Relaxed structures from a DFT study of the ligand transfer F* + AlCl(CH3)2 → Cl* + AlF(CH3)2, which hands Cl to a top Al atom (originally bonded to 5 F) on amorphous AlF3

They can include metastable forms and reference structures, such as a clean host or a free molecule. Learned potentials proposed many of the starting structures, and made any amorphous part.

A slab (26 Al and 78 F atoms), relaxed in r2SCAN+rVV10 with the first 46 atoms held:
104
Lattice="11.8 0 0 0 11.8 0 0 0 27.5" pbc="T T F"
F 4.232 4.825 6
F 7.532 1.779 6.13
F 10.342 5.325 6.443
F 2.016 9.974 6.829
F 7.903 9.888 6.899
Al 4.697 4.267 7.444
F 6.122 3.341 7.53
Al 11.364 5.458 7.707
F 3.71 11.646 7.723
Al 7.35 1.844 7.753
F 1.009 4.67 7.779
F 11.747 7.155 7.963
F 8.115 0.281 8.149
F 3.412 3.431 8.271
Al 2.283 10.611 8.316
F 5.844 1.202 8.478
F 8.47 3.032 8.482
Al 7.776 10.323 8.475
F 5.192 5.487 8.572
F 8.336 5.902 8.649
F 10.634 9.55 8.709
F 6.002 10.549 8.81
F 1.229 0.101 8.916
F 10.462 4.67 9.047
F 7.917 8.578 9.028
F 1.334 9.37 9.172
Al 4.735 11.797 9.189
F 10.519 0.716 9.45
Al 11.653 8.364 9.37
F 3.644 1.397 9.634
Al 8.75 4.389 9.651
F 3.485 10.546 9.693
F 10.215 7.314 9.765
F 1.349 2.265 10.023
F 6.98 4.283 10.031
F 1.316 7.132 9.981
Al 8.42 7.184 9.966
Al 3.026 3.008 10.056
Al 0.193 0.911 10.196
F 8.186 10.702 10.195
F 4.612 3.821 10.345
F 2.213 4.594 10.252
F 6.625 6.798 10.317
F 7.722 1.379 10.414
Al 5.566 5.362 10.387
F 4.015 6.357 10.532
F 5.322 0.179 10.878
F 8.839 5.691 10.893
F 9.294 3.355 11.012
Al 2.307 6.219 11.119
F 11.46 8.99 11.112
F 0.519 11.391 11.333
Al 8.423 0.207 11.39
F 8.627 8.208 11.446
F 11.197 1.864 11.515
F 3.238 2.47 11.795
F 0.752 5.856 11.905
F 9.886 11.084 11.889
F 5.311 9.756 12.054
F 5.819 5.045 12.157
F 2.485 7.556 12.306
F 3.094 5.128 12.428
Al 11.396 10.172 12.443
F 7.105 11.57 12.494
F 3.435 11.678 12.546
F 8.933 1.438 12.61
Al 10.046 2.809 12.58
F 11.128 4.184 12.572
F 5.279 7.344 12.641
Al 5.284 11.473 12.601
F 10.22 6.65 12.778
F 7.62 6.546 12.894
F 1.35 1.744 13.048
F 1.112 9.479 13.076
Al 8.872 7.833 13.186
Al 3.153 1.525 13.323
F 4.977 1.291 13.425
Al 11.634 5.689 13.398
F 10.158 9.116 13.37
F 7.423 8.92 13.537
Al 6.072 6.057 13.647
Al 5.525 8.846 13.62
F 8.976 3.858 13.691
F 11.603 11.407 13.797
F 10.919 2.111 14.01
F 0.526 7.185 14.011
Al 2.064 8.201 14.024
F 3.767 8.867 13.965
Al 2.992 4.911 14.122
F 1.243 4.708 14.181
F 5.516 10.583 14.193
F 3.225 3.145 14.251
F 4.718 5.142 14.411
Al 0.52 1.058 14.492
F 2.394 0.709 14.73
F 7.121 5.12 14.733
F 2.81 6.566 14.67
F 10.686 5.266 14.831
F 8.909 6.974 14.824
F 5.897 7.496 14.816
Al 8.902 5.127 15.013
F 1.749 8.878 15.508
F 0.286 1.234 16.102
F 8.869 4.579 16.554

A slab (27 Al, 2 C, 1 Cl, 78 F and 6 H atoms), relaxed in r2SCAN+rVV10 with the first 46 atoms held:
114
Lattice="11.8 0 0 0 11.8 0 0 0 27.5" pbc="T T F"
F 4.232 4.825 6
F 7.532 1.779 6.13
F 10.342 5.325 6.443
F 2.016 9.974 6.829
F 7.903 9.888 6.899
Al 4.697 4.267 7.444
F 6.122 3.341 7.53
Al 11.364 5.458 7.707
F 3.71 11.646 7.723
Al 7.35 1.844 7.753
F 1.009 4.67 7.779
F 11.747 7.155 7.963
F 8.115 0.281 8.149
F 3.412 3.431 8.271
Al 2.283 10.611 8.316
F 5.844 1.202 8.478
F 8.47 3.032 8.482
Al 7.776 10.323 8.475
F 5.192 5.487 8.572
F 8.336 5.902 8.649
F 10.634 9.55 8.709
F 6.002 10.549 8.81
F 1.229 0.101 8.916
F 10.462 4.67 9.047
F 7.917 8.578 9.028
F 1.334 9.37 9.172
Al 4.735 11.797 9.189
F 10.519 0.716 9.45
Al 11.653 8.364 9.37
F 3.644 1.397 9.634
Al 8.75 4.389 9.651
F 3.485 10.546 9.693
F 10.215 7.314 9.765
F 1.349 2.265 10.023
F 6.98 4.283 10.031
F 1.316 7.132 9.981
Al 8.42 7.184 9.966
Al 3.026 3.008 10.056
Al 0.193 0.911 10.196
F 8.186 10.702 10.195
F 4.612 3.821 10.345
F 2.213 4.594 10.252
F 6.625 6.798 10.317
F 7.722 1.379 10.414
Al 5.566 5.362 10.387
F 4.015 6.357 10.532
F 5.325 0.191 10.875
F 8.838 5.693 10.897
F 9.271 3.344 11.005
Al 2.313 6.196 11.134
F 11.497 8.992 11.149
F 0.519 11.388 11.342
Al 8.419 0.212 11.389
F 8.624 8.225 11.44
F 11.187 1.867 11.513
F 3.234 2.464 11.779
F 0.72 5.907 11.869
F 9.879 11.084 11.87
F 5.307 9.783 12.048
F 5.823 5.07 12.146
F 2.449 7.681 12.166
Al 11.373 10.198 12.447
F 11.077 4.224 12.513
F 3.039 5.159 12.507
F 7.105 11.582 12.497
F 3.432 11.689 12.549
F 8.942 1.436 12.618
Al 10.033 2.827 12.571
F 5.236 7.379 12.647
Al 5.281 11.501 12.598
F 10.208 6.691 12.771
F 7.588 6.586 12.895
F 1.336 1.737 13.021
Al 8.851 7.856 13.182
F 1.089 9.543 13.229
Al 3.143 1.547 13.315
F 4.976 1.304 13.421
Al 11.622 5.704 13.358
F 10.145 9.143 13.379
F 7.407 8.948 13.532
Al 6.034 6.073 13.643
Al 5.509 8.879 13.609
F 8.96 3.871 13.693
F 11.548 11.453 13.778
Al 2.094 8.192 13.866
F 3.705 9.006 13.93
F 10.93 2.178 14.012
F 0.54 7.221 13.97
F 1.185 4.744 14.09
F 3.203 3.115 14.22
F 5.516 10.606 14.196
Al 2.959 4.91 14.316
F 4.737 5.13 14.385
F 2.931 6.707 14.384
Al 0.502 1.091 14.474
F 2.359 0.709 14.719
F 7.12 5.172 14.738
F 10.67 5.307 14.801
F 8.9 7.013 14.82
F 5.847 7.546 14.816
Al 8.891 5.158 15.004
F 1.867 8.492 15.622
F 0.228 1.14 16.089
F 8.885 4.627 16.552
Cl 2.645 5.048 16.576
H 11.418 6.799 17.015
Al 2.098 7.382 17.087
H 4.6 7.861 17.157
C 0.303 7.186 17.776
C 3.766 7.986 17.854
H 11.701 8.146 18.114
H 3.726 9.043 18.131
H 0.255 6.494 18.619
H 4.023 7.421 18.754

A slab (26 Al, 1 Cl and 77 F atoms), relaxed in r2SCAN+rVV10 with the first 46 atoms held:
104
Lattice="11.8 0 0 0 11.8 0 0 0 27.5" pbc="T T F"
F 4.232 4.825 6
F 7.532 1.779 6.13
F 10.342 5.325 6.443
F 2.016 9.974 6.829
F 7.903 9.888 6.899
Al 4.697 4.267 7.444
F 6.122 3.341 7.53
Al 11.364 5.458 7.707
F 3.71 11.646 7.723
Al 7.35 1.844 7.753
F 1.009 4.67 7.779
F 11.747 7.155 7.963
F 8.115 0.281 8.149
F 3.412 3.431 8.271
Al 2.283 10.611 8.316
F 5.844 1.202 8.478
F 8.47 3.032 8.482
Al 7.776 10.323 8.475
F 5.192 5.487 8.572
F 8.336 5.902 8.649
F 10.634 9.55 8.709
F 6.002 10.549 8.81
F 1.229 0.101 8.916
F 10.462 4.67 9.047
F 7.917 8.578 9.028
F 1.334 9.37 9.172
Al 4.735 11.797 9.189
F 10.519 0.716 9.45
Al 11.653 8.364 9.37
F 3.644 1.397 9.634
Al 8.75 4.389 9.651
F 3.485 10.546 9.693
F 10.215 7.314 9.765
F 1.349 2.265 10.023
F 6.98 4.283 10.031
F 1.316 7.132 9.981
Al 8.42 7.184 9.966
Al 3.026 3.008 10.056
Al 0.193 0.911 10.196
F 8.186 10.702 10.195
F 4.612 3.821 10.345
F 2.213 4.594 10.252
F 6.625 6.798 10.317
F 7.722 1.379 10.414
Al 5.566 5.362 10.387
F 4.015 6.357 10.532
F 5.322 0.178 10.879
F 8.839 5.691 10.893
F 9.293 3.355 11.013
Al 2.307 6.219 11.119
F 11.459 8.989 11.113
F 0.518 11.39 11.334
Al 8.423 0.207 11.39
F 8.627 8.209 11.446
F 11.197 1.864 11.515
F 3.237 2.47 11.796
F 0.752 5.856 11.903
F 9.886 11.083 11.889
F 5.311 9.756 12.055
F 5.818 5.045 12.156
F 2.484 7.556 12.307
F 3.094 5.128 12.428
Al 11.395 10.171 12.443
F 7.105 11.57 12.494
F 3.435 11.678 12.546
F 8.933 1.438 12.611
Al 10.046 2.809 12.58
F 11.128 4.184 12.571
F 5.276 7.345 12.641
Al 5.284 11.473 12.601
F 10.221 6.651 12.776
F 7.617 6.549 12.89
F 1.349 1.744 13.048
F 1.11 9.479 13.077
Al 8.871 7.83 13.186
Al 3.152 1.524 13.323
F 4.977 1.291 13.425
Al 11.633 5.69 13.394
F 10.156 9.114 13.37
F 7.423 8.919 13.539
Al 6.071 6.057 13.644
Al 5.525 8.845 13.621
F 8.978 3.858 13.696
F 11.602 11.407 13.798
F 10.92 2.112 14.01
F 0.526 7.185 14.01
Al 2.064 8.201 14.024
F 3.767 8.866 13.967
Al 2.991 4.911 14.122
F 1.242 4.709 14.18
F 5.516 10.583 14.194
F 3.224 3.145 14.252
F 4.718 5.142 14.409
Al 0.519 1.057 14.492
F 2.394 0.71 14.731
F 7.123 5.115 14.724
F 2.81 6.565 14.671
F 10.685 5.268 14.829
F 8.906 6.964 14.823
F 5.899 7.493 14.816
Al 8.902 5.114 15.037
F 1.748 8.877 15.509
F 0.286 1.232 16.103
Cl 8.862 4.411 16.996
